Relaxed structures: F-43m GaP(110) on Pm-3m CsBr(110)

4 cells of GaP(110) on 3 of CsBr(110), with [1-10] along [1-11]; the film is strained by −3.8% and −3.8% in the plane and +2.4% along its normal. The learned potential PET-MAD placed the film on the substrate, for up to three pairs of terminations. DFT then relaxed up to 6 Å on each side of the interface, with the rest of the substrate held and the rest of the film rigid, and the same atoms of each slab alone.

The interface (18 Br, 18 Cs, 40 Ga and 40 P atoms), relaxed in r2SCAN+rVV10:
116
Lattice="4.2709 6.04 0 -8.5418 6.04 0 0 0 50.4" pbc="T T F"
Br -6.407 6.035 6.849
Br -2.136 6.035 6.849
Br 2.135 6.035 6.849
Cs -4.271 3.019 6.862
Cs 0 3.019 6.862
Cs -4.271 9.059 6.862
Br -2.144 3.018 9.866
Br 2.127 3.018 9.866
Cs -8.531 6.049 9.873
Cs -4.26 6.049 9.873
Cs 0.011 6.049 9.873
Br -2.144 9.058 9.866
Cs -4.271 3.02 12.902
Cs 0 3.02 12.902
Br -6.406 6.04 12.902
Br -2.135 6.04 12.902
Br 2.135 6.04 12.902
Cs -4.271 9.06 12.902
Cs 0 0 15.922
Br -2.135 3.02 15.922
Br 2.135 3.02 15.922
Cs -4.271 6.04 15.922
Cs 0 6.04 15.922
Br -2.135 9.06 15.922
Cs -0.037 2.994 18.864
Br -2.166 6.033 18.911
Cs -0.019 9.046 18.945
Br 2.132 5.94 18.987
Cs -4.206 9.119 18.962
Br -6.368 6.167 19.189
Br -1.986 2.921 21.744
Br -2.263 9.03 21.908
Cs -0.069 6.21 21.952
Cs -4.072 5.708 22.144
Cs -8.307 6.248 22.581
Br 1.948 3.789 23.54
P -1.31 4.006 25.371
P -5.479 6.841 25.371
P 0.844 6.953 25.381
P -3.329 9.957 25.386
Ga 0.896 4.649 25.657
Ga -1.434 1.823 25.961
Ga -3.493 7.778 26.005
Ga -5.586 4.681 26.092
P -0.061 0.821 27.545
P 2.075 3.826 27.513
Ga -2.087 4.542 27.514
Ga 0.029 7.517 27.509
Ga -6.402 7.565 27.465
Ga -4.277 10.585 27.474
P -2.174 6.842 27.631
P -4.259 3.777 27.691
P -1.102 3.826 29.53
Ga 1.089 4.522 29.529
P 1.027 6.822 29.527
P -5.408 6.856 29.504
P -3.278 9.887 29.511
Ga -1.066 1.526 29.555
Ga -5.361 4.556 29.587
Ga -3.225 7.585 29.58
P -0.037 0.795 31.513
P -4.307 3.816 31.513
P 2.099 3.815 31.513
Ga -2.13 4.541 31.513
P -2.172 6.835 31.513
Ga -6.401 7.561 31.513
Ga 0.005 7.561 31.513
Ga -4.266 10.581 31.513
Ga -1.063 1.521 33.481
P -1.104 3.816 33.48
Ga -5.333 4.541 33.481
Ga 1.073 4.541 33.481
P -5.375 6.835 33.48
P 1.031 6.835 33.48
Ga -3.198 7.561 33.481
P -3.24 9.855 33.48
P -0.037 0.795 35.448
P -4.307 3.816 35.448
P 2.099 3.815 35.448
Ga -2.13 4.541 35.448
P -2.172 6.835 35.448
Ga -6.401 7.561 35.448
Ga 0.005 7.561 35.448
Ga -4.266 10.581 35.448
Ga -1.063 1.521 37.416
P -1.104 3.816 37.416
Ga -5.333 4.541 37.416
Ga 1.073 4.541 37.416
P -5.375 6.835 37.416
P 1.031 6.835 37.416
Ga -3.198 7.561 37.416
P -3.24 9.855 37.416
Ga -2.146 4.555 39.35
Ga -6.417 7.574 39.35
Ga -0.011 7.574 39.35
Ga -4.282 10.595 39.35
P -0.058 0.812 39.402
P -4.329 3.832 39.402
P 2.077 3.832 39.402
P -2.193 6.852 39.402
P -1.107 3.821 41.309
P -5.378 6.841 41.309
P 1.028 6.841 41.309
P -3.243 9.861 41.309
Ga -1.058 1.522 41.432
Ga -5.329 4.542 41.432
Ga 1.078 4.542 41.432
Ga -3.193 7.562 41.432
Ga -2.447 4.767 42.923
Ga -6.718 7.787 42.923
Ga -0.312 7.787 42.923
Ga -4.582 10.807 42.923
P -0.192 0.908 43.558
P -4.463 3.928 43.558
P 1.943 3.928 43.558
P -2.328 6.948 43.558

The strained slab of F-43m GaP(110) alone (40 Ga and 40 P atoms), relaxed in r2SCAN+rVV10:
80
Lattice="4.2709 6.04 0 -8.5418 6.04 0 0 0 32" pbc="T T F"
P -1.261 3.924 6.886
P -5.532 6.944 6.886
P 0.875 6.944 6.886
P -3.396 9.964 6.886
Ga -1.38 1.743 7.532
Ga -5.651 4.763 7.532
Ga 0.756 4.763 7.532
Ga -3.515 7.783 7.532
Ga -2.116 4.529 9.016
Ga -6.387 7.548 9.016
Ga 0.019 7.549 9.015
Ga -4.252 10.569 9.015
P -0.036 0.793 9.139
P -4.307 3.813 9.139
P 2.099 3.813 9.139
P -2.172 6.833 9.138
Ga -1.074 1.526 11.105
P -1.125 3.827 11.052
Ga -5.345 4.546 11.105
Ga 1.061 4.546 11.105
P -5.396 6.847 11.052
P 1.01 6.847 11.052
Ga -3.209 7.566 11.105
P -3.26 9.867 11.052
P -0.037 0.791 13.049
P -4.308 3.811 13.049
P 2.098 3.811 13.049
Ga -2.131 4.537 13.049
P -2.173 6.831 13.049
Ga -6.402 7.557 13.049
Ga 0.005 7.557 13.049
Ga -4.266 10.577 13.049
Ga -1.063 1.517 15.016
P -1.105 3.811 15.016
Ga -5.334 4.537 15.016
Ga 1.072 4.537 15.016
P -5.376 6.831 15.016
P 1.031 6.831 15.016
Ga -3.199 7.557 15.016
P -3.24 9.851 15.016
P -0.037 0.791 16.983
P -4.308 3.811 16.983
P 2.098 3.811 16.983
Ga -2.131 4.537 16.984
P -2.173 6.831 16.983
Ga -6.402 7.557 16.984
Ga 0.005 7.557 16.984
Ga -4.266 10.577 16.984
Ga -1.063 1.517 18.951
P -1.105 3.811 18.951
Ga -5.334 4.537 18.951
Ga 1.072 4.537 18.951
P -5.376 6.831 18.951
P 1.031 6.831 18.951
Ga -3.199 7.557 18.951
P -3.24 9.851 18.951
P -0.058 0.808 20.938
P -4.329 3.828 20.938
P 2.077 3.828 20.938
Ga -2.147 4.551 20.885
P -2.194 6.848 20.938
Ga -6.417 7.57 20.885
Ga -0.011 7.57 20.885
Ga -4.282 10.59 20.885
P -1.108 3.817 22.844
P -5.378 6.837 22.844
P 1.028 6.837 22.844
P -3.243 9.857 22.844
Ga -1.058 1.518 22.968
Ga -5.329 4.538 22.968
Ga 1.077 4.538 22.968
Ga -3.194 7.558 22.968
Ga -2.447 4.763 24.459
Ga -6.718 7.783 24.459
Ga -0.312 7.783 24.459
Ga -4.583 10.803 24.459
P -0.193 0.904 25.093
P -4.464 3.924 25.093
P 1.943 3.924 25.093
P -2.328 6.944 25.093
